Relaxed structures: amorphous W61B39

A learned potential made each cell by melting and quenching, and DFT then relaxed it at 0 K.

A cell of the glass, with its volume free (B38W60), relaxed in r2SCAN:
98
Lattice="10.6349 0 0 0 10.6349 0 0 0 10.6349" pbc="T T T"
W 8.944 6.315 0.142
B 0.574 6.504 0.275
B 7.028 5.242 0.438
W 2.366 7.98 0.503
B 4.163 6.665 0.641
W 7.717 3.141 0.663
W 2.533 5.102 0.716
B 9.978 8.428 0.7
B 5.206 10.458 0.827
B 1.785 0.59 0.869
B 6.519 1.218 1.02
B 9.926 2.365 1.023
B 6.987 6.877 1.212
B 6.886 10.084 1.304
W 10.584 4.472 1.366
B 5.714 2.737 1.538
W 5.389 8.373 1.523
W 3.571 2.485 1.924
W 8.591 0.635 2.006
W 5.36 5.266 2.08
W 3.201 10.119 2.18
W 8.338 8.332 2.308
W 0.33 9.84 2.296
W 0.132 7.017 2.425
W 0.947 1.8 2.539
W 8.025 5.495 2.597
B 1.863 8.392 2.616
B 1.643 5.359 2.703
W 5.662 0.696 2.985
W 3.317 6.912 3.006
W 9.018 2.987 3.099
B 9.975 5.117 3.557
B 4.933 9.105 3.68
W 6.347 3.315 3.762
W 3.15 4.183 3.775
B 9.643 9.158 4.012
B 1.708 0.107 4.084
W 6.099 7.222 4.118
B 7.719 1.366 4.159
B 4.43 2.046 4.279
B 5.184 5.161 4.382
W 7.346 9.66 4.37
W 10.054 0.691 4.641
B 8.587 4.63 4.687
W 8.994 7.004 4.732
W 0.247 3.536 4.815
W 1.093 5.919 4.761
W 1.199 8.582 4.795
W 2.299 2.012 5.043
B 4.159 8.195 5.002
W 3.802 10.48 5.045
W 3.777 6.137 5.848
W 5.974 1.204 5.866
B 7.377 7.958 5.925
B 8.18 0.557 5.961
W 4.605 3.557 6.017
B 2.292 4.272 6.027
W 6.806 5.32 6.031
W 8.406 2.809 6.065
B 10.527 7.246 6.403
W 9.559 9.285 6.36
W 1.264 0.07 6.622
W 9.662 5.149 6.694
B 4.986 10.082 7.028
W 3.199 8.778 7.057
W 5.597 7.602 7.173
B 0.973 8.477 7.195
W 0.868 2.95 7.429
W 1.547 6.177 7.375
W 7.161 9.788 7.416
W 3.484 1.169 7.679
W 8.383 7.22 7.847
W 9.455 1.06 7.873
B 5.376 5.145 7.875
W 6.044 2.805 8.139
B 9.406 3.375 8.079
B 5.633 0.635 8.215
W 3.197 3.939 8.318
B 1.003 1.048 8.547
B 8.986 9.649 8.684
W 7.747 4.746 8.793
B 2.056 8.011 8.774
W 3.761 6.555 8.927
B 8.169 2.584 9.047
W 10.528 8.042 9.168
W 0.058 4.892 9.298
W 4.942 9.429 9.368
B 1.633 6.444 9.574
W 2.266 10.174 9.588
W 7.33 0.588 9.734
W 6.187 6.83 9.744
W 4.477 1.442 10.154
W 5.155 4.252 10.24
B 9.194 1.766 10.254
W 1.34 2.429 10.279
W 7.857 8.726 10.345
W 10.341 10.51 10.356
B 3.246 3.275 10.462

A cell of the glass, with its volume free (B40W62), relaxed in r2SCAN:
102
Lattice="10.7459 0 0 0 10.7459 0 0 0 10.7459" pbc="T T T"
B 2.428 4.462 0.094
B 8.454 2.763 0.206
W 5.403 9.329 0.221
B 2.329 9.142 0.496
W 6.701 1.151 0.579
B 2.034 2.13 0.651
B 7.686 5.938 0.7
B 0.816 3.738 0.817
W 10.444 9.85 0.804
W 9.791 7.102 0.853
W 5.67 6.787 1.117
W 10.646 1.768 1.189
B 1.24 7.994 1.225
W 7.844 9.17 1.325
W 4.036 0.567 1.424
W 6.632 3.965 1.421
W 9.426 4.486 1.438
B 8.731 0.446 1.516
W 3.992 4.842 1.687
W 1.374 5.744 1.847
B 4.802 2.69 1.883
B 5.949 10.256 2.253
W 1.671 10.626 2.37
B 5.814 8.443 2.563
W 8.407 2.241 2.719
W 2.572 2.652 2.715
W 7.776 6.814 2.747
B 5.857 5.591 3.016
B 9.954 5.977 3.076
W 10.246 8.243 3.246
W 5.934 1.564 3.334
B 0.485 1.674 3.286
W 3.688 7.047 3.383
W 0.3 3.847 3.505
W 9.774 0.02 3.619
B 2.625 4.902 3.644
W 7.956 4.484 4.005
B 3.043 0.439 4.06
W 7.356 9.389 4.092
W 4.636 9.738 4.079
W 4.848 4.117 4.267
W 1.911 8.944 4.352
B 7.844 0.966 4.51
W 0.931 6.261 4.624
W 5.873 7.157 4.846
W 1.552 1.699 5.244
W 8.793 6.819 5.24
B 6.308 0.411 5.264
B 10.005 4.796 5.276
B 9.248 9.099 5.329
W 9.607 2.291 5.371
W 4.366 1.657 5.535
B 3.852 8.105 5.634
B 10.681 8.085 5.647
B 6.744 5.106 5.715
W 3.114 5.721 5.774
W 6.98 2.636 5.963
B 3.155 3.492 6.153
B 7.639 8.573 6.152
W 0.201 10.356 6.252
W 3.037 10.303 6.413
W 8.207 0.065 6.579
W 0.933 3.804 6.602
W 5.604 9.481 6.716
W 8.604 4.511 6.926
W 1.771 8.068 6.888
W 5.161 4.368 7.032
B 10.717 1.733 7.288
W 6.808 6.807 7.313
W 0.085 6.152 7.386
W 9.402 8.474 7.624
B 1.445 0.865 7.764
W 4.254 6.945 7.777
W 3.304 2.033 7.934
B 8.702 6.388 8.134
B 1.531 9.895 8.152
W 5.904 1.594 8.32
B 6.914 3.653 8.305
B 10.206 4.038 8.523
W 2.864 4.624 8.508
W 8.704 2.25 8.582
B 2.061 6.699 8.69
B 5.828 8.575 8.732
W 10.288 0.08 8.885
B 5.362 10.282 8.854
W 3.468 9.103 9.048
W 7.552 10.21 9.203
W 0.973 2.682 9.295
B 9.705 6.948 9.375
W 0.798 8.328 9.583
B 4.278 0.56 9.726
W 8.4 4.821 9.707
W 5.492 5.126 9.661
B 5.089 7.384 9.803
W 7.46 7.481 9.824
B 9.293 8.774 9.929
B 6.751 3.064 9.966
W 0.57 5.404 9.98
W 2.006 0.32 10.122
B 8.864 0.965 10.533
W 3.987 2.806 10.543
W 3.053 6.917 10.715

A cell of the glass, with its volume free (B38W60), relaxed in r2SCAN:
98
Lattice="10.641 0 0 0 10.641 0 0 0 10.641" pbc="T T T"
W 3.458 3.863 0.083
B 9.971 2.316 0.311
W 9.876 4.834 0.445
W 8.285 0.465 0.619
B 7.53 4.313 0.606
W 5.288 10.44 0.603
W 3.137 6.639 0.945
B 9.002 6.902 0.922
W 6.337 2.475 1.037
B 1.537 4.916 1.035
W 5.582 5.559 0.961
W 7.158 8.161 1.008
B 0.175 9.459 1.187
B 1.504 0.016 1.283
W 1.181 2.667 1.517
W 0.478 6.965 1.611
B 3.239 10.136 1.552
W 3.798 1.761 1.947
B 4.898 3.695 2.049
W 8.821 2.924 2.077
B 6.951 10.398 2.163
W 4.751 8.331 2.376
B 6.427 6.613 2.618
W 9.086 8.925 2.578
B 5.366 0.286 2.733
W 10.567 0.631 2.805
W 3.13 4.588 2.814
W 1.842 8.877 2.803
B 2.215 0.395 3.02
B 8.278 0.641 2.971
W 6.81 4.385 3.125
W 0.339 4.667 3.115
W 8.69 6.348 3.112
B 3.142 6.854 3.18
B 6.948 7.98 3.457
W 1.919 2.338 4.045
W 5.301 2.393 3.992
B 8.987 4.173 3.952
W 6.71 10.125 4.3
W 3.949 10.565 4.458
B 2.996 5.835 4.633
W 5.444 6.403 4.62
B 1.86 4.448 4.759
W 0.036 7.888 4.804
W 8.255 2.118 4.915
B 9.902 5.73 4.868
W 9.366 10.306 4.956
B 0.027 1.571 5.121
W 2.989 7.979 5.059
B 5.97 4.292 5.189
W 1.405 10.379 5.318
W 7.888 7.867 5.534
B 6.126 1.125 5.575
W 10.436 3.728 5.721
W 3.909 4.011 5.686
W 7.923 5.042 5.762
B 4.411 1.778 5.981
W 1.325 6.025 6.278
B 3.79 6.245 6.304
W 5.421 8.507 6.4
B 9.629 6.585 6.452
B 3.456 0.516 6.61
B 3.448 9.468 6.612
W 1.81 2.333 6.696
B 1.366 8.378 6.681
W 6.376 2.833 6.879
W 7.397 10.589 6.912
B 8.672 3.303 7.118
W 9.955 1.191 7.355
W 9.9 9.153 7.384
W 5.754 6.02 7.494
B 8.103 6.437 7.487
B 1.06 4.301 7.615
B 7.56 4.562 7.979
W 1.871 10.219 8.01
W 3.201 4.717 8.057
W 3.176 7.555 8.065
W 3.954 2.124 8.191
W 9.811 5.199 8.237
W 7.455 8.36 8.402
B 1.306 1.47 8.617
B 0.988 8.153 8.578
W 4.652 10.056 8.555
B 8.689 10.375 9.001
W 6.656 1.114 9.086
W 8.494 3.036 9.441
W 5.842 3.885 9.381
W 0.945 3.267 9.521
B 4.348 5.841 9.564
W 1.344 6.054 9.55
W 7.674 6.042 9.793
W 5.212 7.876 9.887
B 6.845 9.671 9.97
W 0.042 0.441 10.071
W 9.848 8.283 10.096
W 2.786 0.915 10.322
B 4.77 1.908 10.259
W 2.084 8.874 10.493

A cell of the glass, with its volume free (B40W62), relaxed in r2SCAN:
102
Lattice="10.7392 0 0 0 10.7392 0 0 0 10.7392" pbc="T T T"
W 2.35 7.969 0.15
W 9.121 4.891 0.334
W 1.293 5.44 0.423
W 10.162 7.779 0.635
W 2.465 1.338 0.674
B 7.532 3.269 0.833
W 5.048 7.594 0.845
B 4.924 0.835 0.944
B 7.939 8.363 0.986
W 6.237 5.096 1.086
W 9.23 10.243 1.094
B 3.393 6.085 1.209
B 7.991 6.679 1.483
B 0.442 0.846 1.615
W 9.263 2.069 1.658
W 0.888 3.177 1.764
W 6.39 9.918 1.79
W 3.598 3.777 1.865
W 3.622 9.933 1.907
B 1.031 7.101 2.097
W 1.09 9.444 2.119
W 6.156 2.139 2.278
B 4.09 1.387 2.409
B 4.576 5.829 2.471
W 9.864 5.941 2.637
W 3.032 7.456 2.975
B 4.999 8.56 3.006
W 7.998 4.058 3.108
B 5.556 4.351 3.126
W 8.544 8.336 3.119
W 6.512 6.652 3.4
W 2.147 1.119 3.484
B 2.343 3.359 3.643
W 10.23 0.066 3.697
W 1.428 5.305 3.736
B 8.802 1.94 3.916
B 6.415 8.908 3.904
W 7.562 0.088 4.133
W 0.049 2.83 4.227
W 4.763 10.7 4.224
W 0.35 7.756 4.279
B 7.103 2.278 4.379
W 4.474 2.613 4.355
B 9.843 4.759 4.458
W 4.059 5.316 4.6
W 2.207 9.571 4.862
B 9.303 9.303 4.96
B 2.489 7.02 5.082
W 6.366 4.306 5.329
W 4.588 8.093 5.295
B 0.756 0.865 5.455
W 8.447 6.062 5.47
B 6.053 6.456 5.456
W 2.32 3.172 5.824
W 8.659 3.233 5.818
W 7.482 8.413 5.924
B 5.947 9.984 6.066
B 2.357 0.873 6.212
W 0.26 5.289 6.243
W 6.166 1.477 6.31
B 2.652 5.427 6.352
W 9.304 0.2 6.476
B 3.887 1.674 6.519
W 10.195 8.199 6.68
W 0.133 2.466 7.118
W 2.08 7.599 7.124
W 3.873 10.147 7.126
B 5.706 8.611 7.209
B 6.924 3.473 7.367
W 1.028 10.277 7.45
W 4.536 3.726 7.457
W 6.24 6.206 7.584
B 8.45 7.061 7.715
B 3.606 5.932 7.817
W 8.939 4.822 8.114
B 4.656 1.308 8.235
W 8.401 1.929 8.276
W 1.8 4.54 8.329
W 6.52 10.347 8.308
W 2.456 1.788 8.526
B 6.172 2.102 8.532
B 10.411 0.862 8.67
W 4.429 7.823 8.807
B 2.5 9.246 8.823
W 10.651 6.925 8.932
W 9.172 9.679 8.924
B 2.365 6.609 9.117
W 6.776 4.09 9.487
B 10.671 4.868 9.481
B 5.828 6.237 9.84
W 0.142 2.776 9.93
W 7.778 7.032 9.936
W 4.095 10.398 9.931
W 3.945 5.228 9.991
B 9.42 1.017 10.155
W 4.669 2.587 10.238
B 5.89 9.209 10.181
W 0.9 10.307 10.181
B 8.617 2.792 10.308
B 2.442 3.395 10.396
B 7.528 9.453 10.405
W 7.046 1.091 10.588

A cell of the glass, with its volume free (B38W60), relaxed in r2SCAN:
98
Lattice="10.6539 0 0 0 10.6539 0 0 0 10.6539" pbc="T T T"
W 2.785 3.673 0.022
W 7.115 7.217 0.093
W 1.257 1.373 0.343
W 5.167 5.331 0.34
B 0.469 3.561 0.406
W 4.098 0.938 0.623
W 7.581 4.276 0.72
B 2.413 9.9 0.785
W 1.064 5.722 0.876
B 3.27 6.365 0.876
W 6.073 9.547 0.97
W 10.619 9.818 1.188
B 4.624 3.201 1.397
B 8.526 8.663 1.385
W 6.548 1.789 1.456
W 9.362 2.032 1.452
B 9.902 4.354 1.455
B 2.916 2.41 1.85
W 9.214 6.5 1.798
B 3.881 9.469 1.801
B 6.914 6.029 1.967
W 2.117 7.953 2.003
W 5.013 7.319 2.355
W 8.01 10.49 2.486
W 3.228 4.88 2.613
W 1 3.227 2.697
W 2.421 0.228 2.905
W 5.954 4.341 3.068
B 6.758 8.686 3.21
B 0.75 9.237 3.167
W 8.705 4.175 3.309
W 5.194 10.381 3.357
B 3.556 8.803 3.514
W 10.553 0.532 3.572
W 4.238 2.185 3.607
W 0.782 6.211 3.594
W 9.385 8.468 3.626
B 4.655 5.973 4.145
B 9.305 6.14 4.139
W 7.446 1.846 4.159
B 9.9 2.469 4.208
W 7.165 6.717 4.17
B 2.475 3.695 4.624
B 4.238 4.293 4.582
B 8.835 10.423 4.55
W 1.837 8.745 4.925
B 5.772 3.198 5.006
W 0.205 4.259 5.245
W 4.724 7.968 5.24
W 6.948 9.77 5.256
W 1.78 1.645 5.353
W 2.716 5.859 5.426
B 8.858 3.004 5.492
B 9.045 9.1 5.757
W 4.014 0.184 5.88
W 10.164 7.103 5.979
W 8.319 5.047 6.067
W 5.638 5.288 6.122
W 9.454 0.879 6.228
W 4.012 2.979 6.399
W 6.918 2.479 6.803
W 7.441 7.72 6.854
B 5.442 9.177 7.03
B 4.117 6.582 7.072
B 0.931 8.421 7.06
B 0.74 2.022 7.268
B 3.628 4.984 7.292
B 10.225 5.162 7.301
W 3.177 8.441 7.415
W 1.43 10.531 7.404
B 5.021 1.426 7.58
W 1.609 4.099 7.561
W 9.514 3.035 7.789
W 9.605 9.191 7.873
W 6.905 0.007 7.954
B 9.021 6.299 7.99
B 9.31 0.717 8.541
B 5.01 4.976 8.496
W 0.643 6.707 8.471
W 2.79 1.735 8.571
B 3.623 3.888 8.61
W 7.185 4.926 8.599
W 5.621 7.272 8.578
W 4.443 10.344 8.843
B 0.403 1.546 8.922
B 7.699 8.533 8.931
W 3.044 6.077 9.215
W 5.357 2.804 9.5
B 1.188 4.794 9.587
W 1.569 8.919 9.564
B 10.523 10.573 9.59
W 7.913 2.246 9.675
W 9.6 4.926 9.834
B 10.151 2.606 9.992
B 6.182 0.656 10.118
W 9.663 7.88 10.185
W 8.327 10.302 10.315
W 4.015 8.268 10.547

A cell of the glass, with its volume free (B40W62), relaxed in r2SCAN:
102
Lattice="10.7551 0 0 0 10.7551 0 0 0 10.7551" pbc="T T T"
B 1.43 0.703 0.188
W 8.39 5.838 0.15
W 0.86 7.403 0.234
W 3.067 9.853 0.244
W 6.598 3.898 0.626
B 9.502 8.28 0.639
B 5.581 6.145 0.688
W 10.543 2.007 0.949
B 8.798 3.545 0.884
W 10.706 4.729 0.925
W 8.492 10.292 1.005
B 6.457 0.673 1.228
W 4.027 4.247 1.201
W 7.253 7.819 1.32
B 4.746 0.075 1.398
W 2.863 1.459 1.72
B 1.754 3.474 1.686
B 2.534 8.139 1.801
W 0.76 9.726 2.05
W 2.034 5.772 2.245
W 7.893 2.128 2.336
B 6.226 5.74 2.278
W 9.97 7.109 2.355
W 4.487 7.24 2.542
W 5.284 1.832 2.824
B 6.065 4.017 2.831
B 8.641 8.988 2.929
W 6.262 9.883 2.908
W 8.307 4.922 2.953
W 3.536 9.878 3.155
W 9.517 0.349 3.395
W 10.634 3.14 3.395
B 10.616 5.337 3.386
W 1.418 1.079 3.831
W 3.032 3.509 3.751
B 10.303 8.7 3.794
W 7.3 7.435 3.898
B 3.544 1.278 4.129
W 1.759 7.744 4.086
B 3.348 6.038 4.227
B 8.811 2.29 4.356
B 0.527 9.937 4.436
W 5.582 5.619 4.627
W 6.783 3.304 4.848
W 7.178 0.754 5.038
B 4.745 2.238 5.049
W 1.355 5.158 5.11
W 9.766 6.746 5.063
B 1.145 2.94 5.237
B 7.786 5.501 5.246
W 4.571 8.089 5.154
B 6.498 9.232 5.153
W 8.761 9.435 5.36
W 4.701 10.693 5.526
B 0.199 8.602 5.587
W 9.38 3.961 5.712
W 10.586 1.165 5.97
W 2.132 9.837 6.01
W 4.142 4.168 6.241
W 2.798 1.81 6.264
W 7.183 7.336 6.577
B 10.511 5.544 6.784
B 7.825 2.778 6.969
B 8.829 5.84 7.012
W 1.282 7.14 6.992
W 5.746 1.966 7.221
W 6.735 4.739 7.247
B 2.516 5.263 7.226
B 3.909 9.002 7.161
B 9.475 2.424 7.326
B 8.365 9.071 7.415
W 0.719 3.639 7.48
W 4.261 6.786 7.546
W 6.15 9.518 7.547
W 10.471 9.691 7.548
B 1.501 0.472 7.662
W 8.188 0.626 7.708
B 2.855 3.724 8.054
W 3.857 0.203 8.389
B 3.952 2.467 8.392
B 8.096 6.114 8.594
W 2.227 8.696 8.739
B 0.091 7.946 8.837
B 6.176 0.561 8.919
W 10.633 1.437 9.017
W 8.746 3.672 9.031
W 10.364 5.838 9.004
B 4.486 8.64 9.011
W 4.757 4.402 9.228
B 1.857 0.269 9.346
W 6.153 7.06 9.323
B 6.932 4.944 9.433
W 8.575 8.391 9.377
W 2.16 5.344 9.495
B 9.045 10.689 9.59
B 0.325 3.687 9.721
W 2.356 2.645 10.04
W 7.674 1.58 10.27
W 0.134 9.801 10.27
W 4.937 1.751 10.507
W 5.903 9.766 10.477
W 3.713 7.145 10.669
